Relaxed structures from a DFT study of Al substituting for Ni at the Σ5 (210)[001] symmetric tilt grain boundary in fluorite NiSi2

They can include metastable forms and reference structures, such as a clean host or a free molecule. Learned potentials proposed many of the starting structures, and made any amorphous part.

A periodic cell (1 Al, 83 Ni and 168 Si atoms), relaxed in r2SCAN with the first 42 atoms held:
252
Lattice="10.7722 0 0 5.3861 12.0437 0 0 0 25.7388" pbc="T T T"
Si 12.147 4.046 0.102
Si 4.014 4.057 0.12
Ni 2.696 5.966 0.09
Si 9.455 10.068 0.102
Si 12.093 10.079 0.12
Ni 10.775 11.988 0.09
Si 9.263 4.115 0.163
Si 6.57 10.136 0.163
Si 6.797 3.93 0.279
Si 14.876 9.952 0.279
Ni 10.621 0.058 0.409
Ni 7.928 6.08 0.409
Si 1.195 1.73 1.262
Si 4.316 1.717 1.298
Si 9.155 1.817 1.287
Si 12.395 7.739 1.298
Si 6.462 7.84 1.287
Si 9.274 7.751 1.262
Ni 6.696 1.787 1.36
Ni 4.003 7.809 1.36
Ni 10.716 3.628 1.915
Ni 8.023 9.65 1.915
Ni 5.268 3.761 1.99
Ni 13.347 9.783 1.99
Si 3.988 5.501 23.761
Si 6.817 5.533 23.784
Si 9.336 5.643 23.813
Si 12.13 5.596 23.805
Si 12.068 11.523 23.761
Si 9.437 11.618 23.805
Si 14.896 11.555 23.784
Si 6.643 11.665 23.813
Ni 5.478 3.757 24.126
Ni 10.667 3.772 24.136
Ni 7.974 9.794 24.136
Ni 13.557 9.779 24.126
Si 9.615 1.795 24.716
Si 6.922 7.817 24.716
Si 6.573 1.77 24.83
Si 3.88 7.792 24.83
Si 2.765 2.062 25.245
Si 10.844 8.084 25.245
Si 12.137 5.444 2.3
Si 3.982 5.64 2.285
Si 9.444 11.466 2.3
Si 12.062 11.661 2.286
Si 6.718 5.473 2.419
Si 9.37 5.471 2.353
Si 6.677 11.494 2.353
Si 14.797 11.494 2.418
Ni 2.699 1.208 3.007
Ni 10.777 7.229 3.01
Ni 8.149 1.216 3.216
Ni 5.457 7.238 3.216
Si 6.714 2.991 3.59
Si 12.112 3.007 3.64
Si 9.418 9.028 3.64
Si 14.794 9.014 3.59
Si 4.005 3.027 3.684
Si 9.448 3.015 3.728
Si 6.755 9.037 3.729
Si 12.084 9.049 3.683
Ni 2.654 4.866 4.134
Ni 10.732 10.887 4.135
Ni 8.099 4.838 4.189
Ni 5.406 10.861 4.19
Si 1.38 0.584 4.823
Si 4.021 0.605 4.82
Si 9.459 6.606 4.826
Si 12.101 6.627 4.822
Si 6.723 0.577 4.864
Si 9.46 0.574 4.893
Si 4.031 6.6 4.864
Si 6.769 6.596 4.893
Ni 5.373 2.379 5.471
Ni 10.831 2.376 5.488
Ni 8.139 8.399 5.49
Ni 13.453 8.403 5.47
Si 4.024 4.214 5.973
Si 6.738 4.181 5.981
Si 9.45 4.196 5.994
Si 12.144 4.219 5.985
Si 6.757 10.219 5.994
Si 9.451 10.241 5.988
Si 12.101 10.234 5.974
Si 14.817 10.204 5.982
Ni 10.79 5.987 6.626
Ni 8.095 12.008 6.624
Ni 5.384 5.959 6.658
Ni 13.459 11.98 6.659
Si 9.439 1.724 7.229
Si 6.747 7.749 7.234
Si 1.374 1.749 7.252
Si 6.729 1.746 7.259
Si 4.054 1.762 7.271
Si 4.041 7.77 7.255
Si 9.454 7.772 7.253
Si 12.133 7.788 7.268
Ni 8.103 3.561 7.737
Ni 5.412 9.585 7.739
Ni 2.706 3.593 7.753
Ni 10.784 9.616 7.758
Si 6.735 5.315 8.447
Si 9.443 5.353 8.405
Si 12.129 5.37 8.417
Si 14.81 11.336 8.446
Si 6.756 11.376 8.41
Si 9.43 11.394 8.419
Si 4.067 5.341 8.476
Si 12.148 11.363 8.484
Ni 10.779 1.089 9.014
Ni 8.086 7.11 9.014
Ni 13.477 7.137 9.048
Ni 5.394 1.111 9.058
Si 9.449 2.908 9.514
Si 1.336 2.956 9.533
Si 6.772 8.946 9.518
Si 9.409 8.982 9.537
Si 6.763 2.925 9.61
Si 4.035 2.965 9.617
Si 4.074 8.951 9.614
Si 12.12 8.989 9.617
Ni 5.422 4.704 10.231
Ni 10.781 4.742 10.208
Ni 13.504 10.726 10.245
Ni 8.092 10.776 10.222
Si 6.713 0.408 10.911
Si 9.517 0.367 10.924
Si 1.265 0.486 10.895
Si 4.089 0.518 10.873
Si 6.815 6.395 10.923
Si 4.049 6.458 10.886
Si 9.357 6.512 10.878
Si 12.159 6.543 10.851
Ni 8.168 2.22 11.23
Ni 2.601 2.26 11.238
Ni 5.495 8.281 11.231
Ni 10.681 8.29 11.231
Si 9.217 4.194 11.762
Si 6.539 10.251 11.823
Si 12.275 4.24 11.915
Si 9.59 10.277 11.937
Si 5.299 3.947 12.336
Si 13.404 9.99 12.361
Ni 13.478 6.074 12.837
Ni 5.395 0.045 12.931
Si 6.706 1.97 12.949
Si 4.037 8.009 12.936
Si 12.153 8.005 12.94
Si 9.583 1.9 12.998
Si 4.079 1.954 12.961
Ni 8.171 5.961 13.04
Si 6.885 7.955 12.995
Si 1.283 2.092 13.13
Si 9.348 8.127 13.108
Ni 5.545 11.991 13.242
Si 9.607 4.218 14.057
Si 3.772 4.321 14.144
Si 6.868 4.31 14.084
Si 7.03 10.23 14.125
Si 14.968 10.326 14.113
Ni 12.153 4.239 14.207
Ni 9.479 10.257 14.21
Si 11.845 10.323 14.158
Ni 2.847 2.251 14.822
Ni 8.137 2.417 14.759
Ni 10.888 8.253 14.84
Ni 5.452 8.436 14.764
Si 12.385 6.508 14.966
Si 4.12 0.367 15.133
Si 6.725 0.588 15.158
Si 9.486 0.557 15.208
Si 4.083 6.627 15.189
Si 6.769 6.588 15.2
Si 9.306 6.612 15.175
Si 1.369 0.544 15.264
Ni 5.39 4.824 15.856
Ni 13.459 10.842 15.864
Al 10.862 4.865 16.026
Ni 8.018 10.829 16.069
Si 1.479 2.894 16.498
Si 4.096 2.998 16.549
Si 6.733 3.015 16.508
Si 4.068 9.068 16.512
Si 9.456 9.053 16.464
Si 9.367 2.968 16.622
Si 6.7 9.049 16.601
Si 12.143 9.02 16.551
Ni 5.426 1.152 16.996
Ni 13.55 7.221 17.014
Ni 10.761 1.153 17.065
Ni 8.028 7.223 17.053
Si 4.083 5.42 17.697
Si 6.683 5.438 17.707
Si 12.143 11.44 17.69
Si 9.434 11.467 17.732
Si 14.771 11.454 17.701
Si 9.32 5.469 17.839
Si 6.718 11.458 17.77
Si 12.244 5.502 17.887
Ni 2.752 3.617 18.381
Ni 7.989 3.629 18.389
Ni 5.334 9.679 18.378
Ni 10.785 9.678 18.352
Si 1.349 1.822 18.884
Si 4.08 1.788 18.861
Si 6.696 1.788 18.872
Si 9.403 1.817 18.882
Si 4.027 7.84 18.884
Si 6.704 7.851 18.879
Si 9.412 7.875 18.862
Si 12.136 7.855 18.867
Ni 8.059 0.028 19.508
Ni 2.708 0.052 19.543
Ni 5.367 6.054 19.517
Ni 10.766 6.096 19.581
Si 9.407 4.283 20.131
Si 6.723 10.315 20.123
Si 9.43 10.288 20.148
Si 14.786 10.293 20.142
Si 4.039 4.247 20.185
Si 6.696 4.263 20.156
Si 12.122 4.264 20.161
Si 12.1 10.277 20.163
Ni 10.748 2.448 20.629
Ni 8.051 8.476 20.631
Ni 5.378 2.408 20.66
Ni 13.454 8.449 20.651
Si 6.731 0.637 21.313
Si 1.354 0.698 21.333
Si 9.4 0.66 21.297
Si 4.031 6.667 21.311
Si 6.712 6.683 21.301
Si 4.009 0.67 21.375
Si 9.42 6.726 21.353
Si 12.088 6.706 21.389
Ni 8.07 4.922 21.912
Ni 5.381 10.953 21.903
Ni 2.678 4.901 21.955
Ni 10.757 10.92 21.953
Si 6.747 3.052 22.435
Si 9.397 3.095 22.413
Si 6.701 9.122 22.411
Si 14.826 9.083 22.429
Si 4.042 3.046 22.517
Si 12.079 3.084 22.512
Si 9.386 9.107 22.511
Si 12.12 9.071 22.517
Ni 2.652 1.308 23.137
Ni 8.072 1.265 23.113
Ni 5.377 7.29 23.111
Ni 10.732 7.333 23.146

A periodic cell (1 Al, 83 Ni and 168 Si atoms), relaxed in r2SCAN with the first 42 atoms held:
252
Lattice="10.7722 0 0 5.3861 12.0437 0 0 0 25.7388" pbc="T T T"
Si 12.147 4.046 0.102
Si 4.014 4.057 0.12
Ni 2.696 5.966 0.09
Si 9.455 10.068 0.102
Si 12.093 10.079 0.12
Ni 10.775 11.988 0.09
Si 9.263 4.115 0.163
Si 6.57 10.136 0.163
Si 6.797 3.93 0.279
Si 14.876 9.952 0.279
Ni 10.621 0.058 0.409
Ni 7.928 6.08 0.409
Si 1.195 1.73 1.262
Si 4.316 1.717 1.298
Si 9.155 1.817 1.287
Si 12.395 7.739 1.298
Si 6.462 7.84 1.287
Si 9.274 7.751 1.262
Ni 6.696 1.787 1.36
Ni 4.003 7.809 1.36
Ni 10.716 3.628 1.915
Ni 8.023 9.65 1.915
Ni 5.268 3.761 1.99
Ni 13.347 9.783 1.99
Si 3.988 5.501 23.761
Si 6.817 5.533 23.784
Si 9.336 5.643 23.813
Si 12.13 5.596 23.805
Si 12.068 11.523 23.761
Si 9.437 11.618 23.805
Si 14.896 11.555 23.784
Si 6.643 11.665 23.813
Ni 5.478 3.757 24.126
Ni 10.667 3.772 24.136
Ni 7.974 9.794 24.136
Ni 13.557 9.779 24.126
Si 9.615 1.795 24.716
Si 6.922 7.817 24.716
Si 6.573 1.77 24.83
Si 3.88 7.792 24.83
Si 2.765 2.062 25.245
Si 10.844 8.084 25.245
Si 12.137 5.444 2.294
Si 3.982 5.64 2.28
Si 9.446 11.463 2.308
Si 12.063 11.662 2.288
Si 6.718 5.473 2.416
Si 9.372 5.473 2.351
Si 6.677 11.492 2.354
Si 14.8 11.493 2.419
Ni 2.696 1.204 3.011
Ni 10.781 7.229 3.008
Ni 8.156 1.213 3.216
Ni 5.456 7.241 3.207
Si 6.719 2.988 3.582
Si 12.108 3.003 3.644
Si 9.425 9.033 3.634
Si 14.792 9.015 3.591
Si 4.005 3.022 3.678
Si 9.453 3.012 3.733
Si 6.756 9.039 3.723
Si 12.085 9.052 3.687
Ni 2.651 4.865 4.128
Ni 8.103 4.839 4.186
Ni 5.408 10.857 4.194
Ni 10.739 10.888 4.153
Si 1.38 0.58 4.831
Si 4.016 0.598 4.823
Si 4.022 6.609 4.844
Si 9.464 6.606 4.824
Si 12.102 6.628 4.821
Si 6.741 0.571 4.867
Si 9.465 0.572 4.899
Si 6.774 6.606 4.876
Ni 5.382 2.371 5.46
Ni 10.83 2.37 5.506
Ni 8.146 8.408 5.471
Ni 13.45 8.406 5.476
Si 4.029 4.21 5.947
Si 6.739 4.18 5.965
Si 9.449 4.194 5.995
Si 12.146 4.216 5.979
Si 6.756 10.215 6.001
Si 9.455 10.239 6
Si 12.11 10.238 5.994
Si 14.823 10.204 5.988
Ni 5.376 5.972 6.624
Ni 10.793 5.984 6.633
Ni 8.089 12.001 6.643
Ni 13.485 11.982 6.677
Si 4.068 1.735 7.243
Si 6.736 1.728 7.238
Si 6.746 7.765 7.199
Si 9.465 7.784 7.231
Si 1.368 1.739 7.273
Si 9.459 1.728 7.268
Si 4.035 7.782 7.257
Si 12.131 7.791 7.276
Ni 2.723 3.578 7.735
Ni 8.094 3.563 7.749
Ni 5.414 9.58 7.756
Ni 10.789 9.613 7.782
Si 6.734 5.346 8.377
Si 9.459 5.345 8.414
Si 4.048 5.365 8.405
Si 12.143 5.356 8.403
Si 6.755 11.376 8.437
Si 9.428 11.385 8.441
Si 14.823 11.344 8.476
Si 12.164 11.355 8.498
Ni 8.089 7.128 8.967
Ni 5.41 1.092 9.065
Ni 10.798 1.087 9.093
Ni 13.47 7.143 9.071
Si 1.389 2.925 9.549
Si 4.065 2.926 9.518
Si 6.752 2.902 9.547
Si 9.454 2.907 9.548
Si 6.767 8.964 9.539
Si 4.071 8.985 9.628
Si 9.414 8.983 9.561
Si 12.104 8.991 9.662
Ni 5.391 4.714 10.171
Ni 10.83 4.684 10.192
Ni 13.499 10.744 10.28
Ni 8.089 10.787 10.253
Si 6.813 6.505 10.804
Si 9.356 6.482 10.819
Si 4.116 0.497 10.915
Si 4.045 6.541 10.85
Si 12.12 6.542 10.854
Si 6.72 0.414 10.953
Si 9.5 0.403 10.97
Si 1.329 0.531 10.963
Ni 2.748 2.348 11.293
Ni 8.102 2.316 11.284
Ni 10.649 8.249 11.283
Ni 5.481 8.274 11.279
Si 6.852 4.261 11.838
Si 4.037 4.212 11.922
Si 9.303 4.294 11.868
Si 6.559 10.221 11.859
Si 12.212 4.238 11.98
Si 9.57 10.241 11.976
Si 13.371 9.964 12.388
Ni 2.721 6.009 12.828
Ni 10.784 12.007 12.921
Si 9.604 1.878 13.019
Si 12.156 7.939 13
Si 3.992 7.984 12.998
Si 6.65 1.943 13.056
Si 4.208 1.979 13.084
Si 1.282 2.085 13.146
Si 6.903 7.887 13.069
Si 9.294 8.124 13.185
Ni 5.586 11.967 13.194
Si 14.962 10.335 14.117
Si 9.652 4.208 14.2
Al 6.965 4.399 14.23
Si 7.012 10.209 14.166
Si 11.828 10.279 14.194
Ni 12.172 4.229 14.258
Si 3.781 4.288 14.297
Ni 9.474 10.237 14.253
Ni 8.177 2.358 14.795
Ni 5.412 8.461 14.809
Ni 2.816 2.235 14.859
Ni 10.867 8.206 14.862
Si 4.104 0.349 15.182
Si 9.496 0.523 15.232
Si 6.728 0.561 15.205
Si 12.187 6.366 15.2
Si 4.015 6.633 15.238
Si 1.36 0.527 15.286
Si 9.359 6.501 15.302
Si 6.742 6.639 15.309
Ni 5.331 4.831 15.929
Ni 13.44 10.817 15.887
Ni 10.725 4.777 16.124
Ni 8.004 10.813 16.102
Si 1.378 3.003 16.487
Si 6.735 3.009 16.52
Si 9.449 9.039 16.483
Si 14.802 9.049 16.544
Si 4.057 2.977 16.601
Si 9.414 2.987 16.623
Si 6.704 9.025 16.625
Si 12.12 9.001 16.567
Ni 5.419 1.149 17.027
Ni 10.759 1.151 17.072
Ni 8.055 7.214 17.119
Ni 13.49 7.194 17.051
Si 4.029 5.413 17.745
Si 6.693 5.429 17.728
Si 12.132 11.434 17.713
Si 14.772 11.439 17.712
Si 9.389 5.439 17.782
Si 12.127 5.439 17.772
Si 6.704 11.452 17.791
Si 9.428 11.459 17.756
Ni 2.69 3.623 18.385
Ni 8.018 3.632 18.38
Ni 5.329 9.652 18.387
Ni 10.78 9.664 18.366
Si 1.331 1.819 18.881
Si 4.056 1.795 18.877
Si 6.704 1.794 18.877
Si 9.404 1.812 18.881
Si 4.012 7.819 18.892
Si 6.703 7.84 18.91
Si 12.123 7.83 18.877
Si 9.419 7.861 18.89
Ni 8.063 0.025 19.514
Ni 5.363 6.046 19.528
Ni 2.698 0.051 19.554
Ni 10.771 6.077 19.553
Si 6.705 4.26 20.149
Si 9.407 4.284 20.122
Si 6.722 10.305 20.129
Si 14.78 10.284 20.149
Si 4.018 4.245 20.175
Si 12.109 4.263 20.161
Si 9.424 10.287 20.158
Si 12.101 10.274 20.167
Ni 10.738 2.446 20.636
Ni 8.054 8.473 20.648
Ni 5.375 2.416 20.653
Ni 13.449 8.441 20.655
Si 6.729 0.64 21.313
Si 1.346 0.699 21.341
Si 9.398 0.658 21.304
Si 4.028 6.662 21.322
Si 6.709 6.679 21.309
Si 9.426 6.72 21.344
Si 4.008 0.673 21.377
Si 12.084 6.694 21.376
Ni 8.074 4.924 21.908
Ni 5.379 10.946 21.904
Ni 2.675 4.9 21.955
Ni 10.758 10.922 21.953
Si 6.745 3.056 22.431
Si 9.393 3.095 22.415
Si 6.699 9.119 22.419
Si 14.823 9.079 22.432
Si 4.041 3.048 22.516
Si 12.076 3.083 22.511
Si 9.387 9.107 22.517
Si 12.118 9.072 22.518
Ni 2.653 1.309 23.138
Ni 8.069 1.266 23.115
Ni 5.375 7.289 23.115
Ni 10.734 7.331 23.139

A periodic cell (84 Ni and 168 Si atoms), relaxed in r2SCAN with the first 42 atoms held:
252
Lattice="10.7722 0 0 5.3861 12.0437 0 0 0 25.7388" pbc="T T T"
Si 12.147 4.046 0.102
Si 4.014 4.057 0.12
Ni 2.696 5.966 0.09
Si 9.455 10.068 0.102
Si 12.093 10.079 0.12
Ni 10.775 11.988 0.09
Si 9.263 4.115 0.163
Si 6.57 10.136 0.163
Si 6.797 3.93 0.279
Si 14.876 9.952 0.279
Ni 10.621 0.058 0.409
Ni 7.928 6.08 0.409
Si 1.195 1.73 1.262
Si 4.316 1.717 1.298
Si 9.155 1.817 1.287
Si 12.395 7.739 1.298
Si 6.462 7.84 1.287
Si 9.274 7.751 1.262
Ni 6.696 1.787 1.36
Ni 4.003 7.809 1.36
Ni 10.716 3.628 1.915
Ni 8.023 9.65 1.915
Ni 5.268 3.761 1.99
Ni 13.347 9.783 1.99
Si 3.988 5.501 23.761
Si 6.817 5.533 23.784
Si 9.336 5.643 23.813
Si 12.13 5.596 23.805
Si 12.068 11.523 23.761
Si 9.437 11.618 23.805
Si 14.896 11.555 23.784
Si 6.643 11.665 23.813
Ni 5.478 3.757 24.126
Ni 10.667 3.772 24.136
Ni 7.974 9.794 24.136
Ni 13.557 9.779 24.126
Si 9.615 1.795 24.716
Si 6.922 7.817 24.716
Si 6.573 1.77 24.83
Si 3.88 7.792 24.83
Si 2.765 2.062 25.245
Si 10.844 8.084 25.245
Si 12.139 5.445 2.299
Si 3.985 5.642 2.283
Si 9.447 11.464 2.312
Si 12.066 11.664 2.292
Si 6.721 5.473 2.42
Si 9.375 5.474 2.353
Si 6.678 11.493 2.357
Si 14.802 11.493 2.423
Ni 2.698 1.208 3.015
Ni 10.783 7.232 3.011
Ni 8.159 1.216 3.22
Ni 5.46 7.243 3.213
Si 6.721 2.992 3.587
Si 12.111 3.007 3.648
Si 9.427 9.036 3.638
Si 14.795 9.018 3.595
Si 4.01 3.025 3.684
Si 9.457 3.015 3.739
Si 6.761 9.042 3.729
Si 12.09 9.054 3.693
Ni 2.656 4.868 4.135
Ni 8.107 4.843 4.192
Ni 5.412 10.861 4.2
Ni 10.742 10.891 4.156
Si 1.386 0.584 4.838
Si 4.023 0.604 4.828
Si 9.47 6.61 4.832
Si 12.107 6.633 4.826
Si 6.744 0.576 4.875
Si 9.468 0.578 4.906
Si 4.031 6.609 4.857
Si 6.779 6.609 4.886
Ni 5.388 2.378 5.469
Ni 10.836 2.376 5.514
Ni 8.152 8.412 5.481
Ni 13.458 8.41 5.483
Si 4.036 4.216 5.958
Si 6.749 4.184 5.977
Si 9.457 4.202 6.002
Si 12.155 4.222 5.989
Si 6.765 10.223 6.008
Si 9.464 10.245 6.009
Si 12.116 10.243 6
Si 14.829 10.21 5.998
Ni 5.388 5.972 6.643
Ni 10.802 5.992 6.643
Ni 8.101 12.011 6.651
Ni 13.486 11.987 6.683
Si 6.757 7.766 7.214
Si 9.473 7.791 7.244
Si 1.377 1.748 7.282
Si 4.079 1.747 7.257
Si 6.747 1.744 7.255
Si 9.462 1.732 7.277
Si 4.048 7.788 7.266
Si 12.145 7.798 7.288
Ni 2.733 3.591 7.751
Ni 8.107 3.57 7.758
Ni 5.424 9.588 7.762
Ni 10.8 9.622 7.791
Si 6.746 5.343 8.407
Si 4.077 5.364 8.439
Si 9.47 5.352 8.426
Si 12.153 5.37 8.416
Si 6.765 11.384 8.445
Si 9.446 11.399 8.45
Si 12.174 11.369 8.518
Si 14.829 11.351 8.484
Ni 8.1 7.13 8.985
Ni 5.427 1.114 9.079
Ni 10.798 1.091 9.095
Ni 13.492 7.151 9.082
Si 4.079 2.943 9.541
Si 6.783 8.97 9.544
Si 1.38 2.938 9.552
Si 6.78 2.922 9.596
Si 9.469 2.923 9.558
Si 4.091 8.993 9.643
Si 9.429 8.986 9.571
Si 12.124 9.005 9.668
Ni 5.436 4.713 10.224
Ni 10.837 4.711 10.213
Ni 8.105 10.794 10.257
Ni 13.518 10.76 10.293
Si 6.847 6.491 10.842
Si 9.373 6.487 10.842
Si 4.123 0.517 10.909
Si 4.067 6.538 10.863
Si 12.152 6.546 10.868
Si 9.515 0.421 11.006
Si 1.327 0.529 10.966
Si 6.754 0.468 10.977
Ni 2.718 2.353 11.287
Ni 8.145 2.352 11.306
Ni 5.508 8.269 11.285
Ni 10.676 8.258 11.289
Si 4.047 4.193 11.918
Si 9.394 4.275 11.948
Si 6.581 10.221 11.864
Si 12.202 4.247 12.022
Si 6.91 4.336 12.035
Si 9.605 10.271 11.977
Si 13.398 9.968 12.393
Ni 5.412 0.035 12.934
Ni 2.766 5.993 12.857
Si 12.186 7.937 13.004
Si 4.014 7.975 12.999
Si 9.624 1.906 13.054
Si 4.173 1.977 13.074
Si 6.663 2.063 13.109
Si 6.931 7.869 13.076
Si 1.295 2.087 13.162
Si 9.309 8.143 13.175
Ni 5.588 11.956 13.189
Si 14.989 10.307 14.129
Si 7.004 10.186 14.177
Ni 9.482 10.255 14.243
Si 11.839 10.307 14.177
Si 3.902 4.24 14.295
Ni 6.758 4.181 14.279
Ni 12.301 4.242 14.305
Si 9.093 4.366 14.291
Ni 8.2 2.233 14.818
Ni 5.445 8.405 14.799
Ni 2.824 2.214 14.866
Ni 10.886 8.239 14.851
Si 6.81 6.371 15.141
Si 4.104 0.35 15.198
Si 6.726 0.529 15.213
Si 9.519 0.487 15.249
Si 12.171 6.364 15.169
Si 4.005 6.623 15.242
Si 1.37 0.513 15.293
Si 9.388 6.583 15.32
Ni 13.463 10.78 15.895
Ni 5.242 4.849 16.023
Ni 10.646 4.782 16.027
Ni 8.009 10.798 16.1
Si 12.117 3.027 16.445
Si 6.722 3.05 16.432
Si 4.043 9 16.532
Si 9.443 9.033 16.479
Si 4.036 2.968 16.62
Si 9.415 2.964 16.594
Si 6.697 8.997 16.613
Si 12.115 9.006 16.577
Ni 5.42 1.148 17.028
Ni 13.443 7.181 17.049
Ni 10.779 1.145 17.079
Ni 8.036 7.195 17.085
Si 6.675 5.431 17.72
Si 12.069 5.417 17.727
Si 12.132 11.428 17.705
Si 14.774 11.437 17.713
Si 3.982 5.416 17.775
Si 9.381 5.435 17.76
Si 6.707 11.434 17.787
Si 9.422 11.463 17.758
Ni 2.641 3.617 18.383
Ni 8.018 3.631 18.35
Ni 5.319 9.647 18.384
Ni 10.761 9.662 18.365
Si 1.316 1.809 18.887
Si 4.038 1.796 18.869
Si 6.701 1.804 18.852
Si 9.398 1.811 18.868
Si 3.996 7.811 18.88
Si 6.696 7.826 18.889
Si 9.399 7.848 18.872
Si 12.105 7.827 18.876
Ni 8.055 0.024 19.51
Ni 5.351 6.049 19.538
Ni 10.757 6.071 19.541
Ni 2.691 0.044 19.557
Si 6.699 4.259 20.125
Si 9.394 4.278 20.109
Si 6.712 10.297 20.125
Si 14.774 10.283 20.144
Si 3.999 4.244 20.161
Si 12.088 4.26 20.163
Si 9.416 10.283 20.158
Si 12.093 10.271 20.161
Ni 5.363 2.421 20.639
Ni 10.719 2.441 20.639
Ni 8.046 8.465 20.638
Ni 13.442 8.44 20.651
Si 6.721 0.646 21.301
Si 1.338 0.697 21.338
Si 9.388 0.652 21.303
Si 4.023 6.664 21.327
Si 6.7 6.679 21.31
Si 9.418 6.715 21.337
Si 4.004 0.671 21.373
Si 12.076 6.691 21.363
Ni 8.065 4.919 21.899
Ni 5.376 10.943 21.905
Ni 2.669 4.899 21.953
Ni 10.757 10.923 21.952
Si 6.736 3.054 22.422
Si 9.384 3.095 22.416
Si 6.698 9.116 22.417
Si 14.818 9.076 22.428
Si 4.038 3.05 22.511
Si 12.069 3.082 22.506
Si 9.383 9.106 22.51
Si 12.117 9.072 22.515
Ni 2.651 1.31 23.135
Ni 8.062 1.266 23.114
Ni 5.373 7.29 23.12
Ni 10.731 7.33 23.134
